Relaxed structures: Pd2Si on AlGaAs2(110)

The contact is strained to fit the semiconductor's face, in one or more orientations, and the learned potential PET-MAD chose the terminations. DFT then relaxed each cell, with the semiconductor's middle held.

A periodic cell with two interfaces (Al32As61Ga30Pd81Si34), relaxed in r2SCAN:
238
Lattice="-8.0294 5.6667 0 -4.0147 -11.3334 0 4.2061 2.5749 38.9252" pbc="T T T"
Al -6.022 -8.5 0
As -8.029 -7.089 0
As -4.015 -7.089 0
Al -10.037 -2.833 0
Al -6.022 -2.833 0
Al -2.007 -2.833 0
As -8.029 -1.422 0
As -4.015 -1.422 0
Al -6.022 2.833 0
As -8.029 4.245 0
Ga -8.029 -5.667 2.007
Ga -4.015 -5.667 2.007
As -10.037 -4.245 2.007
As -6.022 -4.245 2.007
As -2.007 -4.245 2.007
Ga -8.029 0 2.007
Ga -4.015 0 2.007
Ga 0 0 2.007
As -6.022 1.422 2.007
As -2.007 1.422 2.007
Al -6.022 -8.5 4.015
As -8.029 -7.089 4.015
As -4.015 -7.089 4.015
Al -10.037 -2.833 4.015
Al -6.022 -2.833 4.015
Al -2.007 -2.833 4.015
As -8.029 -1.422 4.015
As -4.015 -1.422 4.015
Al -6.022 2.833 4.015
As -8.029 4.245 4.015
Ga -8.029 -5.667 6.022
Ga -4.015 -5.667 6.022
As -10.037 -4.245 6.022
As -6.022 -4.245 6.022
As -2.007 -4.245 6.022
Ga -8.029 0 6.022
Ga -4.015 0 6.022
Ga 0 0 6.022
As -6.022 1.422 6.022
As -2.007 1.422 6.022
As -3.976 -1.525 7.937
Al -6.051 -8.439 7.982
As -8.077 -7.099 7.996
As -4.042 -7.071 7.976
Al -10.047 -2.804 8.013
Al -6.044 -2.849 8.02
As -8.014 -1.416 8.037
Al -1.905 -2.878 8.084
As 0.023 -1.384 8.116
Al -6.055 2.781 8.13
Ga -8.099 -5.521 9.85
Ga -3.971 0.041 9.751
Ga -4.082 -5.55 9.884
As -1.85 -4.48 10.01
As -10.159 -4.212 9.982
As -2.03 1.573 9.994
As -6.117 -4.078 10.158
As -5.976 1.394 10.249
Ga -0.132 -0.067 10.29
Ga -7.801 -0.524 10.364
As -3.227 -1.159 11.732
As -3.698 -6.989 11.919
Al -9.429 -2.909 11.915
Al -4.011 2.096 11.851
As -4.544 4.53 11.928
Pd -7.012 -2.402 11.997
Al -2.672 -3.528 12.108
Pd -8.152 1.438 12.229
Pd -1.539 2.557 12.334
Pd -6.275 -5.834 12.436
Pd -0.794 -1.29 12.365
Si -0.348 0.712 13.534
As -6.66 -0.49 13.552
Pd -3.795 -5.214 13.73
Pd -4.566 -1.952 13.654
Pd -2.946 0.437 13.704
Pd -6.323 4.973 13.653
Pd -3.052 -8.625 13.805
Pd -1.18 -6.601 13.803
Si -5.933 -3.869 13.776
Pd -5.53 1.679 13.839
Pd -8.441 -4.247 13.909
Si -7.634 3.007 13.973
Si -5.225 -7.216 14.105
Pd -3.644 3.608 14.226
Pd -1.992 -3.193 14.412
Pd -7.093 -2.273 15.282
Pd -0.823 -0.91 15.289
Pd -7.867 0.98 15.307
Pd -1.437 2.079 15.331
Pd -6.399 -5.574 15.407
Si -9.466 -2.716 15.647
Si -2.203 -5.222 15.676
Si -3.156 -1.446 15.672
Si -3.842 1.699 15.695
Si -4.798 5.25 15.654
Pd 1.143 0.907 15.925
Pd -4.578 -3.576 15.973
Pd -5.316 -0.267 15.959
Pd -3.933 -7.002 16.11
Pd -6.467 3.291 16.103
Pd -7.895 -4.089 17.195
Pd -1.21 -2.985 17.246
Pd -3.006 3.723 17.175
Pd -8.572 -0.844 17.255
Pd -2.259 0.382 17.305
Si -5.445 -5.444 17.603
Si -6.243 -2.189 17.577
Si 0.097 -0.827 17.575
Si -7.081 1.233 17.56
Si -0.652 2.318 17.603
Pd -2.327 -8.542 17.925
Pd -3.058 -5.072 17.898
Pd -4.76 1.678 17.904
Pd -5.533 5.134 17.947
Pd -3.908 -1.741 17.961
Pd -4.367 -7.105 19.337
Pd -6.83 3.113 19.35
Si -1.834 -6.676 19.408
Pd -7.003 -5.771 19.388
Pd -0.572 -4.665 19.425
Si -2.651 -3.25 19.407
Pd -6.003 -0.33 19.418
Si -4.296 3.553 19.356
Si -9.115 -4.394 19.468
Pd -5.158 -3.73 19.465
Pd -7.781 -2.428 19.467
Pd -1.411 -1.208 19.458
Si -3.512 0.156 19.476
Pd 0.421 0.858 19.508
Pd -2.204 2.179 19.451
Pd -2.281 -8.455 20.936
Pd -3.091 -5.165 20.871
Pd -3.947 -1.699 20.936
Pd -4.769 1.727 20.868
Pd -5.525 5.045 20.916
Si -5.434 -5.623 21.282
Si -6.268 -2.159 21.298
Si 0.173 -1.084 21.254
Si -7.127 1.37 21.292
Si -0.671 2.543 21.285
Pd -1.464 -3.045 21.587
Pd -3.033 3.802 21.597
Pd -0.487 -6.393 21.66
Pd -7.82 -4.257 21.669
Pd -2.271 0.408 21.697
Pd 0.766 0.921 22.63
Pd -5.665 -0.134 22.739
Pd -4.612 -3.654 22.817
Pd -3.718 -6.962 22.892
Pd -6.141 3.167 22.872
Si -2.341 -4.864 23.148
Si -3.96 1.922 23.144
Si -1.412 -8.6 23.163
Si -3.063 -1.7 23.159
Si -4.607 5.18 23.19
Pd -7.077 -2.418 23.547
Pd -0.666 -1.28 23.509
Pd -1.549 2.416 23.545
Pd -6.274 -5.757 23.6
Pd -0.027 -4.347 23.597
Pd -1.217 -6.605 24.601
Pd -2.822 0.248 24.598
Si -0.356 0.671 24.836
Pd 1.76 -0.596 24.921
Si -6.883 -0.456 24.858
Pd 1.068 2.526 24.979
Pd -3.653 3.641 25.005
Pd -3.811 -5.125 25.077
Si -5.836 -3.884 25.098
Pd -4.678 -1.75 25.065
Pd -5.534 1.585 25.147
Pd -8.311 -4.323 25.175
Pd -2.048 -2.936 25.16
Si 0.52 -2.633 25.232
Si -0.974 4.102 25.151
Pd -1.261 2.064 26.543
Pd 0.01 -4.634 26.553
Pd -0.464 -0.882 26.641
Al -1.293 -8.082 26.663
Pd -6.264 -5.734 26.676
Pd -6.882 -2.347 26.663
Al -2.955 -1.056 26.777
Al -4.725 5.14 26.836
As -3.694 1.447 26.98
Pd -3.475 -6.958 27.094
As -2.511 -4.593 27.113
Al -5.699 -0.094 27.1
Ga 0.265 -3.229 28.596
Ga -0.125 2.491 28.826
As -5.847 4.102 28.815
As -1.927 4.254 28.818
Ga -7.811 -3.161 28.863
Ga -3.55 -3.208 28.912
As -1.679 -1.596 28.896
As -5.661 -1.777 28.957
As -1.978 -7.584 29.106
Ga -3.839 2.757 29.095
As 0.211 -4.458 30.82
Al -1.76 -5.919 30.899
As -3.768 -4.528 30.943
Al 2.171 -0.251 30.87
Al -5.867 -0.247 30.916
Al -1.835 -0.246 30.922
As -3.844 1.142 30.922
As 0.136 1.143 30.886
Al -1.78 5.443 30.919
As -3.819 6.807 30.889
As -1.816 -7.336 32.903
Ga -7.838 -3.092 32.903
Ga -3.823 -3.092 32.903
Ga 0.191 -3.092 32.903
As -5.831 -1.67 32.903
As -1.816 -1.67 32.903
Ga -3.823 2.575 32.903
Ga 0.191 2.575 32.903
As -5.831 3.997 32.903
As -1.816 3.997 32.903
Al -1.816 -5.925 34.91
As -3.823 -4.514 34.91
As 0.191 -4.514 34.91
Al -5.831 -0.258 34.91
Al -1.816 -0.258 34.91
Al 2.199 -0.258 34.91
As -3.823 1.153 34.91
As 0.191 1.153 34.91
Al -1.816 5.408 34.91
As -3.823 6.82 34.91
As -1.816 -7.336 36.918
Ga -7.838 -3.092 36.918
Ga -3.823 -3.092 36.918
Ga 0.191 -3.092 36.918
As -5.831 -1.67 36.918
As -1.816 -1.67 36.918
As 2.199 -1.67 36.918
Ga -3.823 2.575 36.918
Ga 0.191 2.575 36.918
As -1.816 3.997 36.918

A periodic cell with two interfaces (Al28As52Ga24Pd66Si27), relaxed in r2SCAN:
197
Lattice="4.0147 5.6667 0 -12.0441 5.6667 0 -1.7638 2.7676 40.2771" pbc="T T T"
Al -6.022 2.833 0
Al -2.007 2.833 0
Al 2.007 2.833 0
As -8.029 4.245 0
As -4.015 4.245 0
As 0 4.245 0
Al -6.022 8.5 0
As -8.029 9.911 0
As -2.007 1.422 2.007
Ga -8.029 5.667 2.007
Ga -4.015 5.667 2.007
Ga 0 5.667 2.007
As -10.037 7.089 2.007
As -6.022 7.089 2.007
As -2.007 7.089 2.007
Ga -8.029 11.333 2.007
Al -2.007 2.833 4.015
As -8.029 4.245 4.015
As -4.015 4.245 4.015
As 0 4.245 4.015
Al -10.037 8.5 4.015
Al -6.022 8.5 4.015
Al -2.007 8.5 4.015
As -8.029 9.911 4.015
As -2.007 1.422 6.022
Ga -8.029 5.667 6.022
Ga -4.015 5.667 6.022
Ga 0 5.667 6.022
As -10.037 7.089 6.022
As -6.022 7.089 6.022
As -2.007 7.089 6.022
Ga -8.029 11.333 6.022
Al -2.014 2.821 8.049
As -8.014 4.242 8.002
As -4.022 4.218 8.04
As 0.009 4.198 7.981
Al -10.023 8.494 8.037
Al -2.008 8.48 8.042
As -8.026 9.916 8
Al -6.01 8.516 8.058
Ga 0.056 5.636 9.944
Ga -8.016 5.762 9.924
Ga -8.028 11.425 9.912
Ga -4.083 5.642 10.033
As -1.974 6.974 9.996
As -2.042 1.48 10.124
As -10.027 7.143 10.093
As -6.025 7.171 10.123
As -3.69 9.748 11.694
As 0.023 3.957 11.875
As -7.855 9.981 11.928
Pd -4.69 7.546 12.196
Al -2.067 7.945 12.27
Al -9.885 8.388 12.333
Pd -2.15 2.753 12.408
As -4.021 4.837 12.446
Pd -7.552 7.448 12.748
Al 2.622 6.034 12.789
Pd -0.054 6.318 12.841
Pd -5.554 10.719 12.96
Pd -2.724 6.253 14.091
Pd -4.662 3.074 14.155
Si -1.05 4.496 14.184
Al -5.798 8.541 14.191
Pd 1.37 4.4 14.304
Pd -5.524 5.86 14.269
Pd -3.388 9.176 14.25
Pd -0.481 2.035 14.541
Si -7.897 5.892 14.499
Si 1.216 7.284 14.627
Pd -7.943 10.49 14.591
Pd -9.784 7.4 14.674
Pd -2.555 3.698 15.853
Pd -0.604 6.474 15.881
Pd -7.376 7.863 15.889
Pd -5.501 10.44 15.894
Si -2.262 8.182 16.143
Si -4.395 5.136 16.262
Si -11.356 6.454 16.279
Si -9.431 9.282 16.264
Pd -4.629 7.607 16.409
Pd -6.896 5.08 16.643
Pd 2.145 6.173 16.551
Pd 0.015 3.851 16.717
Pd -9.357 7.098 17.688
Pd -7.485 10.043 17.719
Pd -4.325 2.891 17.794
Pd -2.283 5.635 17.896
Si -6.778 7.268 18.113
Si -4.859 9.967 18.118
Si -1.825 3.071 18.169
Si 0.187 5.867 18.181
Pd -4.994 5.681 18.547
Pd -12.056 7.179 18.457
Pd -2.966 8.504 18.486
Pd -10.091 9.832 18.573
Pd -5.285 8.211 19.913
Pd -8.014 8.269 19.919
Pd -6.044 11.076 19.881
Pd -7.322 5.352 20.044
Si -3.261 6.505 19.996
Pd 1.733 6.744 20
Si -10.338 7.876 20.003
Si -8.414 10.824 19.96
Si -5.403 3.766 20.065
Pd -0.341 3.939 20.111
Pd -3.045 3.954 20.063
Pd -0.961 6.926 20.099
Pd -4.936 5.823 21.496
Pd -11.986 7.089 21.514
Pd -3.079 8.451 21.513
Pd -10.045 9.806 21.51
Si -6.772 7.356 21.808
Si -4.879 10.051 21.784
Si 0.186 5.729 21.884
Si -1.922 2.912 21.97
Pd -9.222 6.899 22.107
Pd -7.38 9.966 22.095
Pd -2.239 5.514 22.296
Pd -0.463 8.803 22.316
Pd -6.939 5.176 23.258
Pd 2.088 6.441 23.265
Pd -0.023 3.606 23.414
Pd -4.727 7.641 23.635
Si -9.313 9.515 23.746
Si -4.456 5.059 23.844
Si -2.322 8.069 23.79
Si -7.523 11.964 23.78
Pd -7.454 7.926 24.044
Pd -5.592 10.475 24.062
Pd -0.459 6.671 24.167
Pd -2.681 3.358 24.37
Pd -10.016 7.621 25.084
Si -8.034 5.985 25.339
Si -0.926 4.656 25.415
Pd -2.884 6.048 25.404
Pd -3.387 9.269 25.521
Pd -10.603 10.544 25.495
Pd -5.673 5.966 25.749
Si -5.797 8.594 25.738
Pd -7.814 10.161 25.664
Pd -8.734 12.8 25.735
Si 0.895 7.206 26.187
Pd -0.734 8.997 26.335
Pd -7.683 7.61 27.009
Pd -5.325 10.597 27.049
Al -11.362 8.765 27.095
Pd -1.973 3.562 27.198
Pd -4.212 7.637 27.469
Al -3.882 5.189 27.819
Pd 0.086 5.428 27.864
Al -2.917 10.046 27.869
Al -7.749 11.176 27.951
As -1.752 7.456 28.054
As 2.208 6.837 28.33
As -9.884 7.218 28.287
As -6.082 6.615 28.642
As -11.813 9.908 30.132
As -3.727 4.245 30.183
As -3.794 9.814 30.248
As -7.773 9.897 30.171
Ga -1.737 2.805 30.285
Ga -1.718 8.463 30.323
Ga -5.807 8.435 30.367
Ga -9.79 8.51 30.364
Al -7.798 5.595 32.238
Al -3.748 5.611 32.232
Al 0.255 5.577 32.209
Al -7.781 11.264 32.224
As -9.793 7.012 32.285
As -5.782 6.977 32.309
As -1.732 6.999 32.27
As -9.792 12.666 32.255
Ga -1.764 2.768 34.255
As -3.771 4.19 34.255
Ga -9.793 8.434 34.255
Ga -5.778 8.434 34.255
Ga -1.764 8.434 34.255
As -11.8 9.857 34.255
As -7.786 9.857 34.255
As -3.771 9.857 34.255
Al -7.786 5.601 36.262
Al -3.771 5.601 36.262
Al 0.244 5.601 36.262
As -9.793 7.012 36.262
As -5.778 7.012 36.262
As -1.764 7.012 36.262
Al -7.786 11.268 36.262
As -9.793 12.679 36.262
Ga -1.764 2.768 38.27
As -3.771 4.19 38.27
Ga -9.793 8.434 38.27
Ga -5.778 8.434 38.27
Ga -1.764 8.434 38.27
As -11.8 9.857 38.27
As -7.786 9.857 38.27
As -3.771 9.857 38.27

A periodic cell with two interfaces (Al27As50Ga24Pd71Si32), relaxed in r2SCAN:
204
Lattice="4.0147 5.6667 0 -12.0441 5.6667 0 0.3874 0.3001 41.3137" pbc="T T T"
Al -6.022 2.833 0
Al -2.007 2.833 0
Al 2.007 2.833 0
As -8.029 4.245 0
As -4.015 4.245 0
As 0 4.245 0
Al -6.022 8.5 0
As -8.029 9.911 0
As -2.007 1.422 2.007
Ga -8.029 5.667 2.007
Ga -4.015 5.667 2.007
Ga 0 5.667 2.007
Ga 4.015 5.667 2.007
As -10.037 7.089 2.007
As -6.022 7.089 2.007
As -2.007 7.089 2.007
Al -2.007 2.833 4.015
Al 2.007 2.833 4.015
As -8.029 4.245 4.015
As -4.015 4.245 4.015
As 0 4.245 4.015
Al -6.022 8.5 4.015
Al -2.007 8.5 4.015
As -8.029 9.911 4.015
As -2.007 1.422 6.022
Ga -8.029 5.667 6.022
Ga -4.015 5.667 6.022
Ga 0 5.667 6.022
Ga 4.015 5.667 6.022
As -10.037 7.089 6.022
As -6.022 7.089 6.022
As -2.007 7.089 6.022
As -3.95 4.141 7.911
Al 1.966 2.924 7.952
As -8.024 4.255 8.039
Al -2.011 8.502 8.017
As -8.045 9.959 8.025
Al -1.912 2.787 8.105
As 0.003 4.356 8.101
Al -6.02 8.505 8.07
Ga -4.036 5.43 9.91
Ga 3.845 5.857 9.943
As -10.045 7.115 9.929
As -1.94 7.083 10.024
Ga -7.944 5.654 10.055
As -5.905 7.067 10.071
Ga 0.05 5.562 10.365
As -1.931 1.938 10.454
As -7.914 9.458 11.434
As -5.728 3.181 11.905
Pd -3.419 3.996 11.9
Al -10.024 5.379 11.915
Pd 1.981 5.397 11.994
Al 1.802 2.711 12.076
Pd -0.465 3.792 12.155
Al -3.531 6.546 12.175
Pd -5.515 8.222 12.3
Pd -7.501 4.936 12.417
Pd 0.035 1.284 13.641
Si -2.104 2.918 13.743
Si 0.248 5.424 13.839
Si -6.939 6.995 13.813
Pd -0.361 7.85 13.822
Pd -7.309 9.813 13.837
Pd -2.123 5.464 13.906
Pd -9.279 6.651 13.855
Pd -4.958 5.38 14.004
Pd -3.106 8.211 14.056
Si -4.971 9.79 14.16
Pd 2.047 3.818 14.359
Pd 1.806 6.617 15.203
Pd -0.437 3.494 15.379
Pd -7.277 5.141 15.422
Pd -5.398 7.79 15.454
Si -5.501 3.429 15.741
Si -10.624 7.565 15.705
Si 3.592 5.057 15.782
Si -3.385 6.354 15.783
Pd -3.133 3.78 15.946
Pd -8.043 7.967 15.997
Pd -9.966 5.008 16.198
Pd -0.755 6.245 16.193
Pd -3.441 8.527 17.224
Pd -0.478 1.432 17.321
Pd 1.427 4.523 17.312
Pd -5.421 5.67 17.329
Si -1.019 4.149 17.628
Si 1.068 7.011 17.642
Si -7.941 5.775 17.661
Si -6.079 8.432 17.672
Pd -4.803 2.85 17.991
Pd -2.756 5.786 18.04
Pd -9.835 7.301 17.994
Pd -7.931 9.972 18.022
Pd -5.519 10.373 19.325
Si 0.553 0.662 19.467
Pd -2.51 3.24 19.475
Pd 0.202 3.187 19.523
Pd -6.838 4.509 19.48
Si -4.481 4.88 19.457
Pd -7.538 7.477 19.541
Pd -4.791 7.492 19.487
Si -2.442 7.72 19.547
Si 2.518 3.493 19.574
Pd 2.22 6.012 19.591
Pd -0.486 6.095 19.662
Pd -7.779 10.058 20.946
Pd -4.803 2.991 21.015
Pd -2.879 5.763 20.982
Pd -9.84 7.108 21.007
Si -7.998 5.588 21.332
Si -0.961 4.221 21.398
Si 1.058 7.126 21.417
Si -6.016 8.423 21.362
Pd -5.542 5.781 21.622
Pd -0.442 1.527 21.77
Pd 1.637 4.188 21.82
Pd -3.458 8.574 21.793
Pd -0.856 6.29 22.75
Pd -5.829 10.525 22.798
Pd -2.921 3.686 22.942
Pd -8.123 8.054 22.991
Si -5.456 3.672 23.222
Si 3.598 5.004 23.199
Si -3.476 6.347 23.234
Si 1.507 2.084 23.278
Pd -5.431 7.793 23.628
Pd -0.276 3.668 23.737
Pd -7.295 5.262 23.665
Pd 1.708 6.441 23.68
Pd -3.05 8.294 24.879
Pd -4.333 2.363 24.952
Si -4.931 9.838 25.05
Pd -0.067 1.192 25.131
Pd -4.973 5.387 25.085
Pd -2.201 5.467 25.104
Pd -9.373 6.632 25.126
Pd -7.274 9.704 25.066
Si -2.043 2.84 25.182
Si -7.067 7.138 25.241
Pd 1.995 3.961 25.31
Si 0.12 5.575 25.277
Pd -5.326 7.991 26.627
Si -5.582 3.522 26.704
Pd -7.41 5.092 26.664
Pd -0.389 3.533 26.775
Si 1.491 1.953 26.944
Si 3.575 5.103 26.883
Pd 1.654 6.554 26.866
Si -3.416 6.484 26.97
Pd -3.209 3.844 27.11
Pd -8.263 8.291 27.276
Pd -1.185 6.966 27.416
Pd -6.109 10.744 27.436
Pd -5.174 5.652 28.188
Pd -0.049 1.189 28.601
Al -1.519 3.31 29.042
As 0.468 4.958 29.02
Al -5.514 8.443 29.05
Al 2.177 3.17 29.232
As -7.643 4.453 29.162
Al -1.696 8.498 29.33
As -7.58 9.952 29.384
As -3.708 4.218 29.671
As -1.568 1.776 31.138
Ga -7.658 5.91 31.173
As -9.655 7.381 31.236
Ga 0.404 6.019 31.254
As -5.65 7.335 31.261
Ga -3.665 5.906 31.407
Ga -11.659 5.992 31.364
As -1.68 7.28 31.416
Al -5.675 3.129 33.309
Al -1.581 3.134 33.253
As -7.668 4.561 33.255
As 0.421 4.563 33.252
Al -9.656 8.776 33.272
Al -5.635 8.781 33.259
As -7.646 10.182 33.303
As -3.637 4.474 33.361
As -1.62 1.722 35.292
Ga -11.657 5.967 35.292
Ga -7.642 5.967 35.292
Ga -3.627 5.967 35.292
Ga 0.387 5.967 35.292
As -9.649 7.389 35.292
As -5.635 7.389 35.292
As -1.62 7.389 35.292
Al -5.635 3.134 37.299
Al -1.62 3.134 37.299
As -7.642 4.545 37.299
As -3.627 4.545 37.299
As 0.387 4.545 37.299
Al -9.649 8.8 37.299
Al -5.635 8.8 37.299
As -7.642 10.211 37.299
As -1.62 1.722 39.306
Ga -11.657 5.967 39.306
Ga -7.642 5.967 39.306
Ga -3.627 5.967 39.306
Ga 0.387 5.967 39.306
As -9.649 7.389 39.306
As -5.635 7.389 39.306
As -1.62 7.389 39.306
